Relaxed point defects in Ag2Te3O8 (P-1)

Each is one defect in a periodic cell, named by the atoms that it adds and removes. Nearby atoms may have rearranged, and its site needn't be the most stable one. Unless it was free, the lattice is the bulk crystal's, which may come from another functional.

One interstitial O atom (Ag10O41Te15, charge -4), loosely relaxed in r2SCAN:
66
Lattice="-7.7683 0.2041 6.0188 -0.7341 -6.895 -7.1978 1.6941 -10.6661 4.4134" pbc="T T T"
Te -0.733 -6.805 -7.054
O -1.139 -6.398 -5.278
O -0.284 -11.718 -3.935
Ag -1.154 -8.291 -2.912
O -2.878 -6.755 -2.902
Te -0.57 -4.684 -2.764
O -2.622 -10.157 -2.336
O -4.457 -4.776 -1.831
Te -0.979 -11.896 -1.365
O 0.508 -13.265 -1.173
Te -3.271 -6.244 -1.163
O -1.812 -4.912 -1.214
O -4.78 -7.458 -1.075
O 0.334 -6.945 -1.023
O -6.943 -5.487 -0.989
Ag -1.027 -15.512 -0.564
Te -3.754 -13.424 -0.556
O -7.328 -8.154 -0.488
O -2.042 -7.689 -0.471
O -3.499 -15.302 -0.294
O -1.811 -13.422 -0.096
Ag -3.111 -10.037 0.104
O -1.474 -1.161 0.103
O -1.041 -10.893 0.205
O -5.122 -9.482 0.599
O -3.516 -5.764 0.622
Te -5.816 -7.778 0.679
Te -0.628 -7.03 0.721
Ag -5.099 -4.341 0.936
Ag 0.062 -3.673 0.965
O 0.385 -8.569 1.147
Te -4.348 -16.017 1.53
O -5.148 -14.364 1.46
O 0.591 -13.564 1.581
Te -2.701 -1.4 1.743
O -6.862 -3.509 1.843
O -1.793 -3.016 1.994
Ag -7.104 -13.574 2.15
O -7.046 -8.817 2.137
O -1.811 -8.198 2.249
Ag -1.556 -13.232 2.363
O -2.926 -11.393 2.467
Te -6.406 -10.606 2.493
Te -0.849 -9.789 2.639
O -3.983 -2.484 3.134
Ag -3.78 -7.484 3.182
O -5.522 -5.931 3.241
O -4.626 -9.65 3.713
Te -3.028 -4.1 3.664
O 0.529 -9.078 3.899
O -4.859 -12.4 4.228
Te -3.449 -11.037 4.229
O -7.101 -10.43 4.299
Ag -5.762 -1.771 4.28
O -1.904 -9.857 4.357
O -6.994 -4.048 4.555
O -2.247 -12.62 4.795
O -2.434 -6.3 4.852
Te -5.813 -5.611 5.055
O -4.391 -4.265 5.108
O -4.786 -7.114 5.621
Te -5.827 -12.43 5.969
Ag -5.646 -9.277 6.002
O -3.823 -10.87 6.072
O -6.28 -5.236 6.825
O -5.701 -10.798 8.781

One interstitial O atom (Ag10O41Te15, charge +1, atomic moments summing to 0.9 μB), loosely relaxed in r2SCAN:
66
Lattice="-7.7683 0.2041 6.0188 -0.7341 -6.895 -7.1978 1.6941 -10.6661 4.4134" pbc="T T T"
O -1.129 -6.59 -5.463
O -0.679 -12.273 -3.613
Ag -1.194 -8.047 -3.029
O -2.898 -6.624 -2.862
O -2.374 -10.362 -2.575
Te -0.499 -4.655 -2.614
O -2.578 -13.057 -1.863
Te -1.14 -11.733 -1.89
O 0.401 -10.524 -1.91
O 0.198 -14.37 -1.767
O -4.493 -4.761 -1.64
O -4.732 -7.466 -1.054
Te -3.214 -6.206 -1.07
O -1.715 -4.953 -1.055
O 0.09 -13.169 -1.009
Ag -1.039 -15.868 -0.674
O -7.252 -8.205 -0.559
O -1.945 -7.67 -0.492
Te -3.707 -13.3 -0.231
O -1.471 -11.266 -0.128
O -1.494 -1.39 -0.056
Te -0.028 -0.104 -0.061
O -2.91 -15.003 -0.022
Ag -3.216 -9.94 0.007
Te -5.855 -7.518 0.619
O -3.564 -5.833 0.724
Te -0.594 -7.099 0.776
O -5.017 -9.187 0.948
Ag -5.172 -4.27 0.929
O 0.228 -8.79 1.054
Ag 0.148 -3.81 1.145
O -4.999 -14.381 1.252
Te -4.198 -16.058 1.576
O 0.443 -13.628 1.623
Te -2.634 -1.518 1.591
O -1.843 -3.206 1.862
O -6.836 -3.295 2.052
Ag -6.834 -13.578 2.155
O -7.042 -8.534 2.199
Ag -1.576 -13.131 2.275
O -1.807 -8.15 2.321
O -3.322 -11.714 2.404
Te -6.26 -10.245 2.428
Te -0.984 -9.847 2.513
O -3.879 -2.516 3.122
O -5.338 -16.183 3.203
Ag -3.709 -7.443 3.211
O -5.323 -5.85 3.404
Te -3.059 -4.179 3.474
O -4.811 -9.736 3.651
O 0.429 -9.351 3.729
Te -3.595 -11.258 4.171
O -2.123 -10.017 4.238
O -5.174 -12.428 4.271
Ag -5.583 -1.84 4.352
O -6.918 -4.019 4.725
O -2.371 -12.724 4.79
O -7.14 -6.765 5.197
Te -5.647 -5.493 5.208
O -4.144 -4.22 5.169
O -4.363 -6.96 5.718
Ag -5.69 -9.07 5.883
O -4.078 -10.962 6.006
Te -5.899 -12.273 6.128
O -5.938 -5.125 7.01
O -5.646 -11 8.615

One interstitial O atom (Ag10O41Te15, charge -1, atomic moments summing to 0.9 μB), loosely relaxed in r2SCAN:
66
Lattice="-7.7683 0.2041 6.0188 -0.7341 -6.895 -7.1978 1.6941 -10.6661 4.4134" pbc="T T T"
Te -0.748 -6.883 -7.116
O -1.173 -6.393 -5.367
O -0.756 -12.302 -3.617
Ag -1.091 -8.017 -2.967
O -2.921 -6.852 -2.786
Te -0.75 -4.638 -2.809
O -2.372 -10.443 -2.462
O 0.416 -10.57 -1.892
O -2.548 -13.189 -1.802
Te -1.081 -11.868 -1.837
O -4.493 -4.81 -1.717
O 0.21 -13.233 -1.244
Te -3.226 -6.228 -1.07
O -1.767 -4.939 -1.079
Ag -1.371 -15.897 -0.981
O -4.763 -7.481 -1.004
O -7.293 -8.131 -0.466
O -1.952 -7.671 -0.412
Te -3.823 -13.422 -0.273
O -3.261 -15.22 -0.217
O -1.425 -11.37 -0.079
Ag -3.162 -9.947 -0.023
O -1.465 -1.272 0.063
O -0.738 -14.88 0.736
Te -5.812 -7.555 0.679
Te -0.526 -7.055 0.748
O -3.592 -5.805 0.711
Ag -5.221 -4.274 0.826
O -5.027 -9.264 0.915
Ag 0.068 -3.751 0.893
O 0.313 -8.729 1.089
O -5.072 -14.445 1.289
Te -4.279 -16.14 1.602
O -7.079 -3.49 1.673
Te -2.646 -1.509 1.703
O 0.828 -13.387 1.816
Ag -1.642 -13.185 1.842
O -1.797 -3.17 1.941
O -7.013 -8.594 2.23
Ag -6.866 -13.61 2.275
O -1.773 -8.136 2.327
O -3.061 -11.563 2.44
Te -6.232 -10.301 2.48
Te -0.899 -9.787 2.575
Ag -3.694 -7.457 3.188
O -3.89 -2.548 3.187
O -5.287 -16.126 3.339
O -5.283 -5.868 3.346
Te -3.025 -4.201 3.54
O -4.762 -9.717 3.626
O 0.454 -9.182 3.847
O -5.048 -12.376 4.155
Te -3.509 -11.214 4.221
Ag -5.847 -1.903 4.205
O -2.01 -9.94 4.29
O -6.878 -4.03 4.654
O -2.305 -12.702 4.836
O -7.191 -6.79 5.113
Te -5.722 -5.471 5.123
O -4.128 -4.295 5.202
O -4.456 -6.995 5.65
Te -6.113 -12.44 5.951
O -3.903 -10.825 6.009
Ag -5.579 -9.189 6.04
O -6.026 -5.215 6.957
O -5.645 -10.779 8.727

One interstitial O atom (Ag10O41Te15, charge -3, atomic moments summing to 0.9 μB), loosely relaxed in r2SCAN:
66
Lattice="-7.7683 0.2041 6.0188 -0.7341 -6.895 -7.1978 1.6941 -10.6661 4.4134" pbc="T T T"
Te -0.756 -6.832 -7.101
O -1.154 -6.431 -5.319
O -0.449 -11.912 -3.594
Ag -1.165 -8.237 -2.879
O -2.901 -6.754 -2.893
Te -0.532 -4.701 -2.754
O -2.492 -10.272 -2.374
O -4.479 -4.79 -1.815
Te -1.041 -11.867 -1.535
O 0.453 -13.277 -1.252
Te -3.266 -6.227 -1.153
O -1.797 -4.913 -1.211
O -4.769 -7.474 -1.049
Ag -0.971 -15.49 -0.533
O -7.331 -8.173 -0.517
O -2.011 -7.662 -0.481
Te -3.68 -13.407 -0.442
O -3.438 -15.303 -0.282
O -1.759 -13.414 -0.043
O -1.173 -10.834 0.041
Ag -3.178 -10.013 0.091
O -1.499 -1.194 0.066
Te -5.845 -7.73 0.648
O -3.521 -5.752 0.63
O -5.128 -9.436 0.705
Te -0.62 -7.02 0.731
Ag -5.124 -4.334 0.915
O 0.354 -8.592 1.136
Ag 0.099 -3.724 1.069
O -5.16 -14.409 1.389
Te -4.33 -16.052 1.499
O 0.595 -13.588 1.57
Te -2.669 -1.383 1.73
O -6.888 -3.504 1.827
O -1.776 -3.016 1.992
O -7.103 -8.806 2.15
Ag -7.006 -13.613 2.254
O -1.816 -8.139 2.254
Ag -1.517 -13.237 2.4
O -3.02 -11.509 2.434
Te -6.369 -10.529 2.538
Te -0.883 -9.764 2.576
Ag -3.738 -7.471 3.237
O -3.904 -2.441 3.198
O -5.462 -5.9 3.272
O -5.274 -16.169 3.377
O -4.734 -9.72 3.586
Te -3.023 -4.106 3.629
O 0.479 -9.127 3.861
O -4.92 -12.423 4.201
Te -3.485 -11.103 4.186
Ag -5.774 -1.791 4.249
O -7.14 -10.401 4.302
O -1.997 -9.86 4.268
O -6.963 -4.04 4.578
O -2.277 -12.627 4.834
O -7.357 -6.728 5.04
O -2.272 -6.17 4.954
Te -5.753 -5.576 5.09
O -4.327 -4.232 5.13
O -4.653 -7.06 5.6
Te -5.926 -12.448 5.934
O -3.895 -10.817 5.997
Ag -5.633 -9.205 5.989
O -6.207 -5.208 6.875
O -5.718 -10.822 8.739

Ag in place of one Te atom (Ag11O40Te14, charge +1), loosely relaxed in r2SCAN:
65
Lattice="-7.7683 0.2041 6.0188 -0.7341 -6.895 -7.1978 1.6941 -10.6661 4.4134" pbc="T T T"
Te -0.755 -6.969 -7.133
O -1.078 -6.516 -5.352
O -0.728 -12.157 -3.632
Ag -1.201 -8.126 -2.966
O -2.863 -6.691 -2.772
Te -0.58 -4.825 -2.692
O -2.25 -10.362 -2.037
O -2.615 -13.186 -1.895
Te -1.138 -11.917 -1.815
O 0.466 -10.751 -1.756
O -4.457 -4.78 -1.595
O 0.127 -13.429 -1.349
O -4.671 -7.507 -0.968
Te -3.187 -6.224 -0.985
O -1.719 -4.913 -1.044
Ag -1.07 -15.76 -0.764
O -7.265 -8.237 -0.576
O -1.884 -7.608 -0.389
Te -3.798 -13.355 -0.261
O -2.975 -15.04 0.01
O -1.42 -11.674 0.053
O -1.511 -1.343 0.098
Ag -3.171 -10.231 0.159
Te -5.837 -7.713 0.635
Te -0.399 -6.892 0.707
O -3.537 -5.761 0.803
O -5.071 -9.405 0.866
O 0.444 -8.553 1.084
Ag -5.187 -4.37 1.1
Ag -0.048 -3.641 1.117
O -5.026 -14.401 1.292
O 0.325 -13.8 1.411
Te -4.179 -16.058 1.635
Te -2.9 -1.386 1.595
O -7.154 -3.665 1.669
Ag -1.502 -12.928 2.19
O -7.182 -8.785 2.162
Ag -6.908 -13.687 2.296
O -3.278 -11.575 2.278
O -1.815 -2.819 2.288
O -1.602 -7.902 2.405
Te -6.368 -10.453 2.497
Te -0.876 -9.628 2.561
O -4.332 -2.63 2.597
Ag -3.375 -6.93 3.126
O -5.293 -16.2 3.284
O -5.205 -5.785 3.314
O -4.892 -9.746 3.593
Ag -3.009 -3.448 3.824
Ag -5.932 -1.696 3.759
O 0.461 -9.213 3.898
Te -3.611 -11.155 4.082
O -2.119 -9.896 4.109
O -5.08 -12.475 4.155
O -2.322 -12.645 4.517
O -6.92 -3.947 4.451
O -7.161 -6.628 5.008
Te -5.63 -5.36 5.09
O -4.214 -4.094 5.33
O -4.464 -6.934 5.689
Te -6.192 -12.606 5.816
O -3.882 -10.786 5.897
Ag -5.542 -9.218 6.059
O -6.18 -5.074 6.872
O -5.798 -10.906 8.689

Ag in place of one Te atom (Ag11O40Te14, charge -1), loosely relaxed in r2SCAN:
65
Lattice="-7.7683 0.2041 6.0188 -0.7341 -6.895 -7.1978 1.6941 -10.6661 4.4134" pbc="T T T"
O -1.042 -6.457 -5.378
O -0.773 -12.214 -3.683
Ag -1.154 -8.207 -2.827
O -2.895 -6.711 -2.824
Te -0.542 -4.877 -2.744
O -2.243 -10.416 -2.06
O -2.602 -13.186 -1.885
Te -1.096 -11.93 -1.859
O 0.483 -10.734 -1.855
O -4.457 -4.78 -1.637
O 0.18 -13.469 -1.447
O -1.704 -4.979 -1.087
O -4.709 -7.506 -1.022
Te -3.2 -6.247 -1.048
Ag -1.058 -15.686 -0.805
O -7.263 -8.208 -0.589
O -1.884 -7.679 -0.46
Te -3.729 -13.262 -0.237
O -2.976 -14.986 0.015
O -1.25 -11.723 -0.001
Ag -3.048 -10.029 0.09
O -1.516 -1.322 0.145
Te -0.033 -0.05 0.052
Te -5.84 -7.643 0.618
Te -0.479 -6.983 0.724
O -3.495 -5.855 0.743
O -5.021 -9.311 0.908
O 0.391 -8.638 1.081
Ag -5.031 -4.291 1.156
Ag -0.087 -3.654 1.174
O -4.977 -14.307 1.325
O 0.273 -13.899 1.342
Te -4.18 -16.001 1.582
Te -2.903 -1.331 1.65
O -7.146 -3.692 1.677
O -7.125 -8.718 2.134
Ag -6.909 -13.643 2.201
Ag -1.574 -13.08 2.273
O -3.327 -11.564 2.322
O -1.703 -8.036 2.317
O -1.843 -2.806 2.292
Te -6.275 -10.374 2.442
Te -0.904 -9.729 2.554
O -4.335 -2.527 2.67
O -5.314 -16.178 3.212
Ag -3.474 -7.073 3.163
O -5.264 -5.82 3.386
O -4.871 -9.709 3.621
Ag -3.02 -3.433 3.842
Ag -5.982 -1.692 3.814
O 0.426 -9.218 3.869
Te -3.62 -11.166 4.118
O -2.108 -9.921 4.132
O -5.079 -12.466 4.197
O -6.956 -3.962 4.465
O -2.317 -12.623 4.59
O -7.144 -6.667 5.096
Te -5.646 -5.349 5.147
O -4.234 -4.071 5.348
Te -6.243 -12.659 5.835
O -4.457 -6.861 5.797
O -3.871 -10.753 5.924
Ag -5.543 -9.217 6.097
O -6.205 -4.996 6.908
O -5.881 -10.929 8.681

Ag in place of one Te atom (Ag11O40Te14, charge -3), loosely relaxed in r2SCAN:
65
Lattice="-7.7683 0.2041 6.0188 -0.7341 -6.895 -7.1978 1.6941 -10.6661 4.4134" pbc="T T T"
O -1.031 -6.396 -5.417
O -0.645 -12.165 -3.632
Ag -1.407 -8.302 -3.044
O -2.917 -6.6 -2.843
Te -0.513 -4.855 -2.717
O -2.209 -10.345 -2.277
O -2.576 -13.144 -1.938
Te -1.114 -11.786 -1.852
O 0.527 -10.651 -1.79
O -4.428 -4.697 -1.6
O 0.177 -13.375 -1.34
O -1.683 -4.979 -1.071
O -4.755 -7.426 -1.041
Te -3.216 -6.202 -1.046
Ag -1.095 -15.711 -0.796
O -7.289 -8.153 -0.6
O -1.983 -7.674 -0.49
Te -3.748 -13.176 -0.352
Ag -3.279 -9.908 -0.283
O -1.389 -11.63 -0.007
O -2.933 -14.865 0.055
Te -5.888 -7.584 0.614
Te -0.552 -7.026 0.722
O -3.529 -5.834 0.75
O -5.062 -9.255 0.867
Ag 0.079 -3.724 1.007
O 0.288 -8.688 1.059
Ag -4.958 -4.167 1.21
O -4.971 -14.212 1.383
O 0.35 -13.844 1.442
Te -4.17 -15.887 1.594
O -7.089 -3.624 1.74
O -1.852 -3.118 1.787
Te -2.808 -1.534 1.857
O -7.124 -8.664 2.172
Ag -6.878 -13.633 2.308
O -1.789 -8.104 2.29
Ag -1.523 -13.094 2.407
O -3.214 -11.515 2.442
Te -6.272 -10.324 2.499
Te -0.943 -9.767 2.631
O -4.051 -2.388 2.999
Ag -3.594 -7.272 3.136
O -5.285 -16.1 3.252
Ag -3.008 -4.513 3.327
O -5.365 -6.02 3.373
O -4.822 -9.665 3.625
O 0.457 -9.094 3.805
Ag -5.762 -1.54 3.905
Te -3.568 -11.123 4.226
O -2.095 -9.829 4.245
O -5.066 -12.4 4.256
O 0.16 -11.76 4.297
Te 1.656 -10.631 4.404
O -6.895 -4.073 4.528
O -2.351 -12.588 4.765
O -7.241 -6.787 5.059
Te -5.669 -5.572 5.166
O -4.184 -4.486 5.432
O -4.452 -7.084 5.784
Te -6.218 -12.597 5.893
O -3.912 -10.679 6
Ag -5.621 -9.244 6.175
O -6.307 -5.323 6.943
O -5.669 -10.746 8.616

Ag in place of one Te atom (Ag11O40Te14, charge -5), loosely relaxed in r2SCAN:
65
Lattice="-7.7683 0.2041 6.0188 -0.7341 -6.895 -7.1978 1.6941 -10.6661 4.4134" pbc="T T T"
O -1.084 -6.469 -5.54
O -0.678 -12.117 -3.586
O -2.205 -6.016 -3.292
Ag -1.58 -8.22 -3.094
Te -0.613 -5.077 -2.712
O -2.192 -10.263 -2.265
O -2.578 -13.072 -1.899
Te -1.12 -11.721 -1.801
O 0.523 -10.647 -1.707
O -4.551 -4.488 -1.527
O 0.139 -13.351 -1.331
Ag -1.123 -15.579 -0.996
O -4.947 -7.646 -0.952
Te -3.203 -6.241 -1.021
O -1.559 -5.017 -0.963
O -7.461 -8.27 -0.602
O -1.854 -7.756 -0.449
Te -3.776 -13.106 -0.325
Ag -3.349 -9.799 -0.286
O -1.433 -11.583 0.034
O -2.946 -14.787 0.089
Te -6.038 -7.687 0.592
Te -0.476 -7.068 0.721
O -3.496 -5.873 0.786
Ag -0.013 -3.795 0.894
O -5.167 -9.337 0.979
O 0.314 -8.748 1.069
Ag -4.972 -4.253 1.144
O -5.082 -14.216 1.348
O 0.372 -13.992 1.365
Te -4.143 -15.807 1.637
O -7.03 -3.651 1.563
O -1.889 -3.088 1.751
Te -2.79 -1.473 1.825
O -7.264 -8.773 2.194
Ag -6.992 -13.639 2.27
O -1.797 -8.121 2.298
Ag -1.483 -13.158 2.416
O -3.176 -11.486 2.474
Te -6.298 -10.356 2.539
Te -0.998 -9.809 2.607
O -5.34 -16.148 3.203
Ag -3.572 -7.252 3.167
O -3.89 -2.201 3.166
Ag -3.039 -4.448 3.311
O -5.254 -5.91 3.427
O -4.835 -9.648 3.653
O 0.435 -9.134 3.741
Ag -5.767 -1.739 4.092
O -5.107 -12.332 4.215
O 0.065 -11.774 4.164
Te -3.599 -11.115 4.252
Te 1.615 -10.696 4.307
O -2.103 -9.834 4.259
O -6.771 -3.995 4.68
O -2.419 -12.594 4.831
O -7.135 -6.775 5.103
Te -5.639 -5.452 5.214
O -4.082 -4.452 5.515
O -4.414 -7.029 5.778
Te -6.215 -12.689 5.921
O -3.904 -10.682 6.031
Ag -5.547 -9.221 6.258
O -6.202 -5.318 7.029
O -5.685 -10.841 8.548

Ag in place of one Te atom (Ag11O40Te14, charge -2, atomic moments summing to 0.9 μB), loosely relaxed in r2SCAN:
65
Lattice="-7.7683 0.2041 6.0188 -0.7341 -6.895 -7.1978 1.6941 -10.6661 4.4134" pbc="T T T"
O -1.017 -6.429 -5.402
O -0.653 -12.163 -3.645
Ag -1.33 -8.26 -2.988
O -2.906 -6.628 -2.819
Te -0.531 -4.86 -2.731
O -2.211 -10.35 -2.282
O -2.576 -13.153 -1.956
Te -1.105 -11.818 -1.854
O 0.514 -10.666 -1.781
O -4.441 -4.712 -1.596
O 0.182 -13.382 -1.359
O -1.685 -4.974 -1.068
O -4.733 -7.447 -1.009
Te -3.214 -6.202 -1.032
Ag -1.077 -15.719 -0.797
O -7.271 -8.188 -0.589
Ag -3.392 -9.82 -0.486
O -1.965 -7.671 -0.451
Te -3.717 -13.186 -0.336
O -1.423 -11.663 -0.022
O -1.507 -1.222 0.004
Te -0.03 -0.02 0.014
O -2.911 -14.863 0.063
Te -5.887 -7.618 0.643
Te -0.532 -7.046 0.743
O -3.515 -5.814 0.762
O -5.037 -9.278 0.883
Ag -0.001 -3.751 0.963
O 0.301 -8.71 1.08
Ag -5.005 -4.2 1.182
O -4.967 -14.223 1.373
O 0.33 -13.848 1.428
Te -4.169 -15.902 1.591
O -7.097 -3.621 1.739
O -1.936 -3.188 1.829
Te -2.778 -1.498 1.808
O -7.123 -8.703 2.163
Ag -6.905 -13.661 2.281
O -1.754 -8.075 2.32
Ag -1.532 -13.086 2.404
O -3.205 -11.503 2.463
Te -6.259 -10.352 2.516
Te -0.958 -9.768 2.622
O -4.062 -2.315 3.008
Ag -3.524 -7.147 3.139
O -5.298 -16.138 3.225
O -5.391 -6.038 3.348
Ag -3.047 -4.24 3.402
O -4.83 -9.666 3.653
O 0.449 -9.171 3.831
Ag -5.795 -1.513 3.864
Te -3.571 -11.112 4.244
O -5.059 -12.394 4.269
O -2.083 -9.836 4.257
O -6.911 -4.075 4.504
O -2.346 -12.586 4.779
O -7.215 -6.799 5.092
Te -5.677 -5.558 5.136
O -4.162 -4.435 5.238
O -4.432 -7.036 5.765
Te -6.227 -12.596 5.896
O -3.896 -10.668 6.022
Ag -5.588 -9.214 6.194
O -6.198 -5.201 6.91
O -5.768 -10.846 8.637

Ag in place of one O atom (Ag11O39Te15, charge +1), loosely relaxed in r2SCAN:
65
Lattice="-7.7683 0.2041 6.0188 -0.7341 -6.895 -7.1978 1.6941 -10.6661 4.4134" pbc="T T T"
O -1.178 -6.419 -5.39
O -0.822 -12.385 -3.75
Te 0.931 -17.504 -2.746
O -2.412 -10.504 -2.748
Te -0.491 -4.608 -2.732
Ag -0.817 -8.391 -2.205
Te -1.181 -11.92 -1.982
O 0.318 -10.645 -1.999
O -2.628 -13.216 -1.913
Ag -3.899 -8.964 -1.848
O -4.57 -4.488 -1.596
O 0.103 -13.32 -1.334
Te -3.13 -5.97 -1.082
O -1.605 -4.675 -1.083
O -4.874 -7.284 -0.933
Ag -1.11 -15.629 -0.846
O -7.339 -8.094 -0.503
O -1.842 -7.571 -0.382
Te -3.783 -13.305 -0.274
O -1.512 -11.411 -0.219
O -2.972 -14.98 0.037
O -1.516 -1.219 -0.048
Ag -3.127 -10.148 0.508
Te -5.931 -7.497 0.699
O -3.461 -5.584 0.688
Ag -5.298 -4.204 0.767
O -5.07 -9.189 0.921
Te -0.498 -7.022 0.876
Ag 0.13 -3.742 0.958
O 0.322 -8.726 1.082
O -5.091 -14.326 1.2
O 0.37 -13.593 1.416
Te -2.662 -1.483 1.554
Te -4.223 -15.938 1.675
O -1.858 -3.182 1.743
O -7.067 -3.395 1.804
Ag -6.891 -13.585 2.174
O -7.148 -8.626 2.174
Ag -1.588 -13.094 2.295
O -1.747 -8.073 2.315
O -3.313 -11.597 2.401
Te -6.284 -10.299 2.375
Te -0.915 -9.759 2.58
O -3.937 -2.637 2.99
Te -3.048 -4.324 3.202
O -5.368 -15.994 3.305
Ag -3.667 -7.544 3.316
O -5.304 -5.919 3.307
O -4.897 -9.713 3.625
O 0.414 -9.158 3.84
Ag -5.817 -1.719 3.954
O -5.15 -12.399 4.179
Te -3.629 -11.169 4.191
O -2.142 -9.9 4.179
O -6.813 -3.939 4.48
O -2.351 -12.638 4.716
O -4.054 -4.325 4.979
Te -5.628 -5.464 5.095
O -7.145 -6.666 5.191
O -4.433 -6.982 5.689
Te -6.273 -12.415 5.849
O -3.948 -10.81 5.993
Ag -5.51 -9.19 6.227
O -5.881 -4.942 6.86
O -5.67 -10.776 8.691

Ag in place of one O atom (Ag11O39Te15, charge +3), loosely relaxed in r2SCAN:
65
Lattice="-7.7683 0.2041 6.0188 -0.7341 -6.895 -7.1978 1.6941 -10.6661 4.4134" pbc="T T T"
O -1.146 -6.419 -5.327
O -0.993 -12.411 -3.717
Te -0.695 -4.849 -2.86
Ag -1.325 -8.22 -2.822
O -2.628 -10.597 -2.668
O -2.949 -6.689 -2.675
O 0.175 -10.631 -1.953
Te -1.318 -11.908 -1.934
Ag -4.504 -9.267 -1.869
O -2.799 -13.191 -1.813
O -4.467 -4.697 -1.555
O -0.021 -13.346 -1.364
Te -8.475 -6.649 -1.064
O -1.67 -4.878 -1.089
Te -3.169 -6.096 -0.919
Ag -1.198 -15.729 -0.804
O -4.691 -7.325 -0.744
O -7.222 -8.077 -0.385
O -1.947 -7.58 -0.308
Te -3.841 -13.271 -0.092
O -1.606 -11.45 -0.147
O -3.029 -14.977 0.119
O -1.486 -1.254 0.088
Ag 0.002 -3.34 0.181
Ag -3.137 -10.022 0.447
Ag -5.444 -4.134 0.633
O -3.45 -5.511 0.846
Te -5.899 -7.463 0.893
O 0.265 -8.865 1.044
Te -0.57 -7.185 0.97
O -4.995 -9.104 1.174
O -5.055 -14.319 1.389
O 0.185 -13.799 1.398
Te -2.688 -1.52 1.646
Te -4.187 -15.993 1.655
O -7.29 -3.572 1.728
O -1.707 -3.215 1.732
Ag -6.955 -13.624 2.305
Ag -1.72 -13.138 2.305
O -7.1 -8.507 2.347
O -1.737 -8.19 2.355
O -3.375 -11.575 2.495
Te -6.319 -10.227 2.56
Te -0.913 -9.902 2.657
Te -2.719 -4.488 2.855
O -3.902 -2.965 2.91
O -5.305 -16.056 3.337
O -4.795 -5.748 3.441
Ag -5.97 -1.839 3.628
Ag -3.443 -7.736 3.806
O -4.96 -9.743 3.865
O 0.439 -9.225 3.858
O -5.195 -12.434 4.293
Te -3.657 -11.223 4.301
O -2.131 -9.955 4.265
O -6.91 -4.133 4.301
O -2.326 -12.687 4.756
Te -5.669 -5.532 5.041
O -7.142 -6.661 5.24
Te -6.435 -12.544 5.89
O -4.585 -6.95 5.935
O -3.863 -10.889 6.129
O -5.037 -4.276 6.204
Ag -5.493 -9.313 6.385
O -5.683 -10.903 8.779

Ag in place of one O atom (Ag11O39Te15, charge -1), loosely relaxed in r2SCAN:
65
Lattice="-7.7683 0.2041 6.0188 -0.7341 -6.895 -7.1978 1.6941 -10.6661 4.4134" pbc="T T T"
O -0.921 -6.305 -5.306
O -0.871 -12.26 -3.69
Ag -1.152 -8.032 -3.051
O -2.848 -6.667 -2.788
Te -0.665 -4.589 -2.682
O -2.414 -10.429 -2.356
O -2.699 -13.134 -1.884
Te -1.145 -11.934 -1.873
O 0.354 -10.635 -1.929
O -4.397 -4.75 -1.683
O 0.007 -13.368 -1.288
Te -8.414 -6.575 -1.057
O -4.684 -7.481 -0.965
Te -3.199 -6.24 -1.022
O -1.732 -4.923 -0.989
Ag -1.037 -15.609 -0.781
O -7.221 -8.104 -0.496
Te -3.886 -13.337 -0.277
O -1.952 -7.631 -0.346
Ag -3.531 -3.199 -0.187
O -1.454 -11.378 -0.122
O -3.024 -15.003 -0.027
Ag -3.145 -9.905 -0.025
O -1.336 -1.167 0.033
Te -5.805 -7.608 0.722
O -3.577 -5.69 0.737
Te -0.516 -6.94 0.798
O -5.035 -9.312 0.907
O 0.407 -8.547 1.144
Ag 0.226 -3.678 1.118
O -5.093 -14.425 1.229
Ag -5.479 -4.551 1.233
Te -4.196 -16.055 1.596
Te -2.645 -1.486 1.593
O 0.275 -13.569 1.713
Ag -1.653 -12.673 1.759
O -7.136 -3.311 1.895
O -3.502 -11.597 2.119
O -7.001 -8.591 2.231
Ag -6.879 -13.594 2.328
O -1.679 -7.938 2.349
O -1.495 -2.904 2.287
Te -6.285 -10.346 2.46
Te -0.869 -9.623 2.674
O -3.836 -2.457 3.226
O -5.154 -16.044 3.349
Ag -3.658 -7.551 3.318
O -5.373 -5.963 3.282
Te -2.929 -4.081 3.5
O -4.841 -9.788 3.651
O 0.512 -9.085 3.937
O -5.382 -12.423 4.037
Te -3.595 -11.363 4.027
O -2.117 -9.796 4.134
Ag -5.802 -1.779 4.102
O -6.933 -3.98 4.535
O -7.26 -6.689 5.072
Te -5.724 -5.499 5.052
O -4.197 -4.298 5.074
O -4.506 -7.025 5.645
Te -6.151 -12.257 5.834
O -4.438 -11.166 6.096
Ag -5.552 -9.194 6.153
O -6.031 -5.125 6.861
O -5.54 -10.644 8.753
